Relaxed crystal structures

ZnPS3 (C2/m), relaxed in r2SCAN+D4:
{"group": "C2/m", "cell": {"a": 5.945, "b": 10.297, "c": 6.783, "beta": 106.88}, "sites": [["Zn", "4g", 0, 0.1674, 0], ["P", "4i", 0.4436, 0, 0.8311], ["S", "4i", 0.2505, 0, 0.2451], ["S", "8j", 0.247, 0.3346, 0.2461]]}

HgAsO3 (P-31m), relaxed in r2SCAN+D4:
{"group": "P-31m", "cell": {"a": 4.849, "c": 7.655}, "sites": [["Hg", "2e", 0, 0, 0.1664], ["As", "2d", "1/3", "2/3", 0.5], ["O", "6k", 0.378, 0, 0.3661]]}

BiCdO3 (R3), no spin, relaxed in r2SCAN+D4:
{"group": "R3", "cell": {"a": 5.805, "c": 14.663}, "sites": [["Cd", "3a", 0, 0, 0.362], ["Cd", "3a", 0, 0, 0.6321], ["Bi", "3a", 0, 0, 0.1433], ["Bi", "3a", 0, 0, 0.8575], ["O", "9b", 0.2659, -0.0233, 0.2378], ["O", "9b", 0.3466, 0.2968, 0.0777]]}

BiCdO3 (R3), relaxed in r2SCAN+D4:
{"group": "R3", "cell": {"a": 5.743, "c": 15.075}, "sites": [["Cd", "3a", 0, 0, 0.295], ["Cd", "3a", 0, 0, 0.788], ["Bi", "3a", 0, 0, 0.0051], ["Bi", "3a", 0, 0, 0.5142], ["O", "9b", 0.0371, 0.3388, 0.0715], ["O", "9b", -0.0063, -0.2868, -0.0885]]}

BiCdO3 (P21/c), relaxed in r2SCAN+D4:
{"group": "P2_1/n", "cell": {"a": 5.727, "b": 5.85, "c": 8.308, "beta": 89.92}, "sites": [["Cd", "4e", 0.9972, 0.0423, 0.2598], ["Bi", "2c", 0, 0.5, 0], ["Bi", "2b", 0.5, 0, 0], ["O", "4e", 0.1263, 0.4081, 0.234], ["O", "4e", 0.6873, 0.3337, 0.0534], ["O", "4e", 0.6643, 0.3017, 0.4156]]}

CdSbO3 (R3), relaxed in r2SCAN+D4:
{"group": "R3", "cell": {"a": 5.656, "c": 14.493}, "sites": [["Cd", "3a", 0, 0, 0.364], ["Cd", "3a", 0, 0, 0.6302], ["Sb", "3a", 0, 0, 0.1469], ["Sb", "3a", 0, 0, 0.8525], ["O", "9b", 0.2612, -0.0249, 0.2329], ["O", "9b", 0.3376, 0.2813, 0.081]]}

BiHgO3 (R3), relaxed in r2SCAN+D4:
{"group": "R3", "cell": {"a": 5.92, "c": 14.595}, "sites": [["Hg", "3a", 0, 0, 0.362], ["Hg", "3a", 0, 0, 0.6049], ["Bi", "3a", 0, 0, 0.1334], ["Bi", "3a", 0, 0, 0.84], ["O", "9b", 0.2736, -0.0061, 0.2269], ["O", "9b", 0.3416, 0.2906, 0.0669]]}
